Relaxed structures from a DFT study of Ru on Mo's site at the 1/2⟨111⟩ edge dislocation in Mo (Im-3m)

They can include metastable forms and reference structures, such as a clean host or a free molecule. Learned potentials proposed many of the starting structures, and made any amorphous part.

The defect in the dipole's cell (Mo608Ru), relaxed in PBEsol with the first 428 atoms held:
609
Lattice="39.4671 0 0 0.48 30.9928 -2.5555 0 0 7.6665" pbc="T T T"
Mo 0.737 15.525 -1.279
Mo 19.166 15.548 -1.276
Mo 3.352 15.666 -1.283
Mo 16.553 15.688 -1.271
Mo 5.978 15.79 -1.285
Mo 13.926 15.808 -1.269
Mo 8.623 15.868 -1.281
Mo 11.278 15.875 -1.274
Mo 19.305 20.083 -1.265
Mo 3.249 20.169 -1.292
Mo 16.651 20.191 -1.264
Mo 5.921 20.255 -1.288
Mo 8.605 20.305 -1.281
Mo 11.294 20.31 -1.274
Mo 13.979 20.27 -1.267
Mo 19.516 24.539 -1.283
Mo 3.116 24.606 -1.279
Mo 16.776 24.633 -1.279
Mo 5.853 24.684 -1.278
Mo 8.585 24.732 -1.278
Mo 11.314 24.739 -1.277
Mo 14.043 24.704 -1.277
Mo 39.632 28.833 -1.274
Mo 19.711 28.874 -1.284
Mo 2.982 28.958 -1.275
Mo 16.897 29.002 -1.282
Mo 5.782 29.067 -1.276
Mo 8.563 29.141 -1.276
Mo 14.105 29.103 -1.283
Mo 11.332 29.156 -1.281
Mo 7.921 9.15 -0.061
Mo 0.536 0.027 -0.001
Mo 17.433 0.123 -0.001
Mo 3.369 0.162 -0.002
Mo 6.193 0.287 -0.003
Mo 14.602 0.259 -0.001
Mo 8.998 0.365 -0.001
Mo 11.792 0.355 -0.001
Mo 26 4.092 0.002
Mo 28.751 4.053 -0.001
Mo 31.499 4.063 -0.003
Mo 34.255 4.121 -0.004
Mo 23.237 4.174 0.003
Mo 37.024 4.211 -0.005
Mo 0.342 4.321 -0.009
Mo 20.457 4.281 0.006
Mo 3.151 4.448 -0.015
Mo 17.654 4.41 0.012
Mo 6.005 4.602 -0.018
Mo 14.806 4.567 0.015
Mo 11.882 4.737 0
Mo 8.942 4.756 -0.001
Mo 26.061 8.509 -0.007
Mo 28.769 8.474 -0.003
Mo 31.477 8.481 0.001
Mo 34.185 8.527 0.005
Mo 23.36 8.578 -0.009
Mo 36.887 8.604 0.007
Mo 20.668 8.673 -0.008
Mo 39.581 8.703 0.005
Mo 2.783 8.817 0
Mo 17.996 8.785 -0.003
Mo 15.368 8.926 0.015
Mo 5.402 8.957 -0.021
Mo 10.372 9.237 0.008
Mo 23.472 13.054 -0.015
Mo 20.845 13.179 -0.012
Mo 39.395 13.207 0.009
Mo 2.541 13.349 0.006
Mo 18.233 13.32 -0.008
Mo 5.145 13.5 0.004
Mo 15.631 13.474 -0.004
Mo 7.76 13.626 0.002
Mo 13.021 13.609 -0.001
Mo 10.391 13.67 0
Mo 2.426 17.883 -0.013
Mo 18.353 17.864 0.012
Mo 5.066 17.995 -0.012
Mo 15.719 17.981 0.014
Mo 7.724 18.072 -0.007
Mo 10.396 18.096 0.002
Mo 13.065 18.064 0.01
Mo 2.286 22.367 -0.008
Mo 15.813 22.448 0.007
Mo 18.508 22.36 0.006
Mo 4.986 22.452 -0.007
Mo 7.693 22.509 -0.004
Mo 10.401 22.529 0.001
Mo 13.109 22.507 0.004
Mo 2.124 26.756 0.004
Mo 18.688 26.756 -0.007
Mo 4.898 26.854 0.002
Mo 7.657 26.924 0.001
Mo 10.407 26.95 0
Mo 13.156 26.926 -0.003
Mo 15.914 26.857 -0.004
Mo 24.531 30.783 -0.001
Mo 21.696 30.924 -0.001
Mo 38.594 30.931 -0.001
Mo 12.836 9.119 0.058
Mo 4.847 6.682 1.25
Mo 7.726 6.818 1.226
Mo 30.587 1.847 1.276
Mo 25.041 1.926 1.281
Mo 27.819 1.855 1.279
Mo 33.362 1.905 1.274
Mo 22.242 2.038 1.281
Mo 36.157 2.006 1.274
Mo 38.969 2.127 1.272
Mo 19.421 2.17 1.283
Mo 2.33 2.26 1.269
Mo 16.58 2.319 1.285
Mo 5.179 2.408 1.269
Mo 8.033 2.543 1.271
Mo 13.721 2.477 1.281
Mo 10.875 2.571 1.279
Mo 25.12 6.316 1.276
Mo 27.85 6.268 1.276
Mo 30.578 6.262 1.276
Mo 33.309 6.298 1.277
Mo 22.385 6.396 1.278
Mo 36.044 6.367 1.277
Mo 19.643 6.496 1.283
Mo 38.785 6.46 1.275
Mo 2.066 6.567 1.267
Mo 16.886 6.612 1.296
Mo 14.068 6.742 1.31
Mo 11.056 6.852 1.3
Mo 27.882 10.699 1.27
Mo 30.571 10.69 1.277
Mo 33.258 10.725 1.284
Mo 22.534 10.842 1.262
Mo 25.2 10.752 1.264
Mo 35.934 10.801 1.29
Mo 38.594 10.906 1.29
Mo 1.764 11.03 1.288
Mo 19.887 10.957 1.265
Mo 17.268 11.093 1.27
Mo 4.369 11.178 1.281
Mo 14.681 11.264 1.281
Mo 6.945 11.353 1.271
Mo 12.107 11.42 1.286
Mo 9.524 11.462 1.274
Mo 20.036 15.499 1.276
Mo 1.608 15.573 1.275
Mo 17.425 15.642 1.284
Mo 4.225 15.71 1.271
Mo 6.857 15.822 1.271
Mo 14.804 15.772 1.287
Mo 9.509 15.879 1.276
Mo 12.163 15.86 1.284
Mo 4.138 20.201 1.263
Mo 14.872 20.248 1.29
Mo 17.538 20.157 1.291
Mo 6.814 20.276 1.27
Mo 9.502 20.311 1.276
Mo 12.19 20.302 1.284
Mo 4.029 24.635 1.277
Mo 17.689 24.604 1.276
Mo 6.765 24.704 1.276
Mo 9.495 24.739 1.278
Mo 12.223 24.732 1.278
Mo 14.953 24.684 1.278
Mo 20.653 28.828 1.27
Mo 1.106 28.876 1.282
Mo 3.917 28.997 1.28
Mo 17.833 28.961 1.272
Mo 6.712 29.097 1.28
Mo 12.255 29.145 1.275
Mo 15.033 29.074 1.272
Mo 9.486 29.154 1.278
Mo 37.95 4.246 2.55
Mo 1.275 4.361 2.545
Mo 4.096 4.495 2.539
Mo 6.971 4.659 2.537
Mo 26.964 8.493 2.55
Mo 21.564 8.639 2.547
Mo 24.26 8.552 2.547
Mo 6.254 9.014 2.521
Mo 8.748 9.203 2.507
Mo 21.718 13.135 2.542
Mo 19.102 13.271 2.546
Mo 3.303 17.923 2.542
Mo 5.95 18.025 2.544
Mo 3.185 22.398 2.547
Mo 5.887 22.475 2.549
Mo 19.617 26.718 2.547
Mo 1.48 0.072 2.554
Mo 18.378 0.075 2.554
Mo 4.312 0.206 2.554
Mo 15.544 0.216 2.554
Mo 7.13 0.321 2.553
Mo 12.727 0.331 2.556
Mo 9.93 0.373 2.554
Mo 24.16 4.143 2.558
Mo 26.917 4.074 2.557
Mo 29.666 4.051 2.554
Mo 32.417 4.078 2.552
Mo 35.176 4.148 2.552
Mo 21.386 4.243 2.561
Mo 18.592 4.365 2.566
Mo 15.761 4.51 2.57
Mo 12.871 4.684 2.567
Mo 9.923 4.78 2.555
Mo 29.671 8.472 2.554
Mo 32.38 8.492 2.558
Mo 35.087 8.55 2.561
Mo 37.787 8.635 2.562
Mo 1.008 8.739 2.56
Mo 18.882 8.746 2.551
Mo 3.665 8.86 2.552
Mo 16.235 8.876 2.562
Mo 13.665 9.045 2.599
Mo 11.18 9.222 2.593
Mo 37.646 13.12 2.566
Mo 0.801 13.253 2.564
Mo 3.409 13.399 2.561
Mo 16.498 13.422 2.551
Mo 6.015 13.547 2.559
Mo 13.892 13.569 2.553
Mo 8.635 13.652 2.557
Mo 11.269 13.661 2.556
Mo 19.227 17.82 2.566
Mo 16.6 17.945 2.569
Mo 13.952 18.041 2.567
Mo 8.614 18.086 2.55
Mo 11.287 18.092 2.56
Mo 19.405 22.326 2.561
Mo 16.712 22.421 2.562
Mo 8.596 22.52 2.553
Mo 11.304 22.526 2.557
Mo 14.012 22.491 2.56
Mo 3.05 26.791 2.558
Mo 16.837 26.826 2.55
Mo 5.819 26.882 2.557
Mo 8.574 26.938 2.556
Mo 11.323 26.948 2.554
Mo 14.074 26.907 2.552
Mo 36.706 30.841 2.555
Mo 22.642 30.876 2.555
Mo 39.539 30.976 2.555
Mo 28.742 1.844 3.833
Mo 25.969 1.896 3.836
Mo 31.511 1.86 3.83
Mo 34.292 1.935 3.829
Mo 23.177 1.997 3.836
Mo 37.092 2.045 3.829
Mo 20.364 2.124 3.837
Mo 0.443 2.17 3.827
Mo 3.277 2.308 3.824
Mo 17.53 2.267 3.84
Mo 14.674 2.425 3.839
Mo 6.132 2.458 3.825
Mo 8.98 2.568 3.826
Mo 11.822 2.555 3.837
Mo 26.031 6.296 3.831
Mo 28.759 6.262 3.831
Mo 31.488 6.269 3.831
Mo 34.22 6.318 3.832
Mo 23.297 6.366 3.832
Mo 36.957 6.397 3.832
Mo 0.233 6.494 3.828
Mo 20.558 6.461 3.835
Mo 2.987 6.605 3.816
Mo 17.809 6.572 3.845
Mo 5.788 6.724 3.801
Mo 8.73 6.847 3.791
Mo 26.093 10.73 3.821
Mo 28.778 10.691 3.827
Mo 31.467 10.697 3.834
Mo 34.152 10.747 3.842
Mo 23.421 10.809 3.817
Mo 36.823 10.834 3.845
Mo 20.767 10.916 3.819
Mo 39.476 10.945 3.845
Mo 18.138 11.045 3.824
Mo 2.636 11.076 3.842
Mo 5.231 11.236 3.833
Mo 15.54 11.203 3.832
Mo 7.805 11.399 3.826
Mo 12.967 11.376 3.841
Mo 10.387 11.468 3.835
Mo 20.905 15.451 3.829
Mo 2.48 15.62 3.828
Mo 18.296 15.595 3.837
Mo 15.679 15.732 3.841
Mo 5.101 15.752 3.825
Mo 7.739 15.848 3.828
Mo 13.045 15.837 3.841
Mo 10.394 15.881 3.835
Mo 2.362 20.134 3.819
Mo 18.423 20.121 3.846
Mo 5.028 20.23 3.821
Mo 15.762 20.221 3.846
Mo 7.709 20.293 3.827
Mo 10.398 20.313 3.834
Mo 13.085 20.288 3.841
Mo 2.202 24.575 3.833
Mo 18.602 24.572 3.83
Mo 4.942 24.661 3.832
Mo 7.675 24.72 3.832
Mo 10.405 24.741 3.833
Mo 13.133 24.72 3.833
Mo 15.864 24.66 3.832
Mo 21.598 28.781 3.825
Mo 2.045 28.918 3.836
Mo 18.771 28.919 3.827
Mo 4.851 29.034 3.835
Mo 15.964 29.04 3.828
Mo 7.638 29.122 3.835
Mo 13.179 29.128 3.829
Mo 10.409 29.159 3.832
Mo 15.018 6.695 3.86
Mo 12.106 6.833 3.881
Mo 19.324 0.027 5.11
Mo 2.425 0.117 5.11
Mo 5.254 0.248 5.109
Mo 16.488 0.17 5.109
Mo 8.065 0.348 5.109
Mo 13.663 0.298 5.111
Mo 10.86 0.369 5.109
Mo 25.081 4.116 5.113
Mo 27.834 4.061 5.111
Mo 30.582 4.054 5.108
Mo 33.335 4.097 5.107
Mo 22.313 4.207 5.115
Mo 36.099 4.179 5.106
Mo 19.526 4.322 5.119
Mo 38.878 4.283 5.103
Mo 2.211 4.403 5.099
Mo 5.047 4.546 5.093
Mo 16.71 4.458 5.126
Mo 13.843 4.626 5.127
Mo 7.948 4.712 5.099
Mo 10.895 4.772 5.108
Mo 25.16 8.528 5.103
Mo 27.866 8.482 5.106
Mo 30.574 8.474 5.11
Mo 33.283 8.508 5.114
Mo 22.462 8.607 5.102
Mo 35.988 8.576 5.117
Mo 19.774 8.708 5.104
Mo 38.685 8.668 5.117
Mo 1.898 8.776 5.114
Mo 17.114 8.829 5.112
Mo 4.54 8.907 5.101
Mo 14.512 8.981 5.139
Mo 7.095 9.082 5.061
Mo 9.574 9.234 5.087
Mo 22.594 13.093 5.096
Mo 19.972 13.224 5.099
Mo 38.521 13.163 5.121
Mo 1.672 13.3 5.119
Mo 4.277 13.45 5.115
Mo 17.365 13.37 5.104
Mo 14.762 13.523 5.107
Mo 6.886 13.59 5.114
Mo 12.146 13.64 5.111
Mo 9.513 13.667 5.112
Mo 1.55 17.84 5.099
Mo 20.099 17.774 5.12
Mo 17.478 17.906 5.124
Mo 4.184 17.96 5.098
Mo 14.837 18.013 5.123
Mo 6.836 18.051 5.101
Mo 9.504 18.094 5.109
Mo 12.177 18.081 5.118
Mo 4.085 22.426 5.103
Mo 17.611 22.392 5.118
Mo 6.79 22.494 5.105
Mo 9.499 22.527 5.11
Mo 12.207 22.519 5.113
Mo 14.913 22.471 5.117
Mo 1.196 26.72 5.116
Mo 20.548 26.677 5.101
Mo 3.974 26.824 5.113
Mo 17.761 26.792 5.105
Mo 6.739 26.905 5.112
Mo 9.491 26.947 5.111
Mo 12.239 26.94 5.108
Mo 14.993 26.884 5.107
Mo 23.587 30.829 5.11
Mo 37.65 30.886 5.111
Mo 20.75 30.972 5.11
Mo 12.011 9.179 5.168
Mo 6.746 6.771 6.35
Mo 29.665 1.842 6.388
Mo 26.895 1.872 6.391
Mo 32.435 1.88 6.385
Mo 24.11 1.959 6.391
Mo 35.223 1.969 6.385
Mo 21.304 2.08 6.392
Mo 38.03 2.085 6.383
Mo 1.385 2.214 6.382
Mo 18.477 2.218 6.394
Mo 4.227 2.357 6.38
Mo 15.628 2.372 6.396
Mo 7.084 2.505 6.384
Mo 12.77 2.521 6.391
Mo 9.927 2.575 6.386
Mo 24.209 6.34 6.387
Mo 26.94 6.28 6.386
Mo 29.668 6.26 6.387
Mo 32.398 6.281 6.387
Mo 35.132 6.341 6.387
Mo 21.472 6.427 6.389
Mo 37.871 6.428 6.387
Mo 1.149 6.53 6.381
Mo 18.727 6.533 6.397
Mo 3.913 6.644 6.367
Mo 15.956 6.653 6.412
Mo 13.098 6.794 6.433
Mo 9.837 6.851 6.375
Mo 26.987 10.712 6.378
Mo 29.674 10.688 6.385
Mo 32.363 10.709 6.392
Mo 24.31 10.779 6.374
Mo 35.044 10.772 6.399
Mo 21.649 10.878 6.373
Mo 37.71 10.868 6.401
Mo 0.888 10.987 6.401
Mo 19.011 11 6.377
Mo 3.505 11.125 6.396
Mo 16.403 11.146 6.383
Mo 6.089 11.297 6.385
Mo 13.826 11.325 6.396
Mo 8.665 11.438 6.381
Mo 11.248 11.452 6.396
Mo 29.695 19.531 -1.273
Mo 27.121 19.643 -1.296
Mo 32.271 19.607 -1.277
Mo 24.545 19.81 -1.279
Mo 34.847 19.763 -1.275
Mo 37.44 19.925 -1.285
Mo 21.94 19.956 -1.271
Mo 0.597 20.058 -1.291
Mo 31.285 24.08 -1.269
Mo 27.901 24.178 -1.334
Mo 25.039 24.311 -1.308
Mo 22.26 24.426 -1.292
Mo 37.084 24.399 -1.26
Mo 39.84 24.51 -1.274
Mo 28.25 28.443 -1.285
Mo 31.084 28.419 -1.276
Mo 33.928 28.529 -1.274
Mo 25.394 28.582 -1.286
Mo 22.54 28.735 -1.287
Mo 36.79 28.692 -1.271
Mo 34.28 24.278 -1.239
Mo 28.928 21.789 -0.103
Mo 28.784 12.91 -0.007
Mo 31.457 12.917 0.004
Mo 26.12 12.963 -0.013
Mo 34.122 12.975 0.01
Mo 36.768 13.079 0.012
Mo 28.801 17.336 0.003
Mo 26.186 17.445 0
Mo 31.438 17.351 -0.002
Mo 34.059 17.455 -0.007
Mo 23.58 17.584 0.002
Mo 36.665 17.6 -0.005
Mo 20.973 17.729 0.008
Mo 39.272 17.749 -0.01
Mo 26.434 21.974 -0.045
Mo 33.827 21.98 0.042
Mo 23.846 22.128 -0.01
Mo 36.414 22.141 0.007
Mo 21.194 22.252 0.002
Mo 39.067 22.265 -0.005
Mo 30.137 26.194 -0.005
Mo 27.183 26.331 -0.017
Mo 33.068 26.313 0.01
Mo 24.301 26.497 -0.02
Mo 35.97 26.505 0.016
Mo 21.479 26.635 -0.012
Mo 38.797 26.642 0.009
Mo 30.144 30.622 -0.002
Mo 27.349 30.67 -0.003
Mo 32.939 30.672 0.001
Mo 35.757 30.792 0
Mo 31.351 21.782 0.072
Mo 28.946 24.132 1.23
Mo 25.987 24.269 1.243
Mo 27.91 15.148 1.271
Mo 30.564 15.118 1.277
Mo 25.27 15.234 1.269
Mo 33.215 15.18 1.284
Mo 35.847 15.29 1.283
Mo 22.649 15.36 1.271
Mo 38.464 15.429 1.28
Mo 30.558 19.533 1.279
Mo 27.982 19.602 1.263
Mo 33.133 19.647 1.29
Mo 25.407 19.75 1.271
Mo 35.709 19.82 1.277
Mo 22.812 19.91 1.283
Mo 20.188 20.042 1.288
Mo 38.312 19.971 1.267
Mo 1.479 20.097 1.264
Mo 32.323 24.158 1.329
Mo 35.219 24.319 1.305
Mo 23.181 24.387 1.257
Mo 38.005 24.436 1.29
Mo 1.288 24.543 1.279
Mo 20.429 24.502 1.271
Mo 29.198 28.42 1.271
Mo 32.029 28.442 1.282
Mo 26.349 28.529 1.272
Mo 34.882 28.583 1.282
Mo 23.49 28.685 1.268
Mo 37.74 28.741 1.284
Mo 27.006 12.939 2.544
Mo 24.354 13.022 2.541
Mo 32.321 17.362 2.549
Mo 37.535 17.651 2.549
Mo 0.678 17.795 2.545
Mo 29.736 21.768 2.509
Mo 27.27 21.905 2.493
Mo 24.718 22.081 2.538
Mo 0.492 22.3 2.549
Mo 28.173 26.267 2.546
Mo 25.253 26.446 2.535
Mo 22.415 26.591 2.54
Mo 29.676 12.907 2.552
Mo 32.348 12.929 2.562
Mo 35.006 13.007 2.567
Mo 29.686 17.34 2.557
Mo 27.059 17.406 2.558
Mo 24.449 17.536 2.557
Mo 34.931 17.5 2.552
Mo 21.843 17.682 2.562
Mo 34.68 22.039 2.582
Mo 22.082 22.214 2.555
Mo 37.295 22.186 2.556
Mo 31.106 26.208 2.556
Mo 34.051 26.386 2.57
Mo 36.916 26.553 2.57
Mo 39.73 26.682 2.562
Mo 28.284 30.644 2.553
Mo 31.075 30.629 2.554
Mo 25.472 30.743 2.554
Mo 33.876 30.708 2.556
Mo 32.168 21.838 2.664
Mo 28.793 15.13 3.828
Mo 31.448 15.133 3.835
Mo 26.147 15.2 3.823
Mo 34.097 15.208 3.841
Mo 23.521 15.316 3.825
Mo 36.721 15.336 3.838
Mo 39.335 15.476 3.834
Mo 28.842 19.57 3.832
Mo 31.419 19.56 3.832
Mo 26.266 19.698 3.825
Mo 33.993 19.699 3.845
Mo 23.681 19.862 3.835
Mo 36.574 19.875 3.828
Mo 21.066 20 3.843
Mo 39.188 20.016 3.821
Mo 30.062 24.089 3.832
Mo 26.946 24.227 3.781
Mo 24.109 24.348 3.807
Mo 21.344 24.464 3.823
Mo 38.925 24.474 3.84
Mo 30.142 28.413 3.83
Mo 27.301 28.482 3.827
Mo 32.978 28.48 3.837
Mo 24.44 28.635 3.823
Mo 35.838 28.639 3.839
Mo 38.686 28.787 3.839
Mo 33.327 24.214 3.883
Mo 36.158 24.36 3.855
Mo 28.107 21.87 5.034
Mo 27.895 12.923 5.101
Mo 30.567 12.908 5.111
Mo 25.235 12.989 5.097
Mo 33.235 12.95 5.12
Mo 35.889 13.04 5.122
Mo 30.562 17.338 5.11
Mo 27.931 17.37 5.111
Mo 33.188 17.41 5.108
Mo 25.316 17.488 5.112
Mo 35.799 17.549 5.107
Mo 22.712 17.634 5.115
Mo 38.402 17.701 5.103
Ru 30.547 21.691 5.123
Mo 25.588 22.033 5.081
Mo 35.543 22.093 5.127
Mo 22.97 22.173 5.107
Mo 38.175 22.227 5.108
Mo 1.389 22.335 5.104
Mo 20.3 22.289 5.115
Mo 29.159 26.212 5.11
Mo 32.088 26.245 5.113
Mo 26.213 26.39 5.088
Mo 35.014 26.449 5.127
Mo 23.356 26.545 5.093
Mo 37.859 26.599 5.123
Mo 29.215 30.628 5.109
Mo 32.005 30.646 5.111
Mo 26.412 30.703 5.108
Mo 34.815 30.748 5.111
Mo 32.999 21.929 5.179
Mo 29.679 15.122 6.385
Mo 27.026 15.168 6.379
Mo 32.333 15.153 6.393
Mo 34.972 15.248 6.397
Mo 24.395 15.274 6.38
Mo 21.778 15.406 6.384
Mo 37.593 15.381 6.392
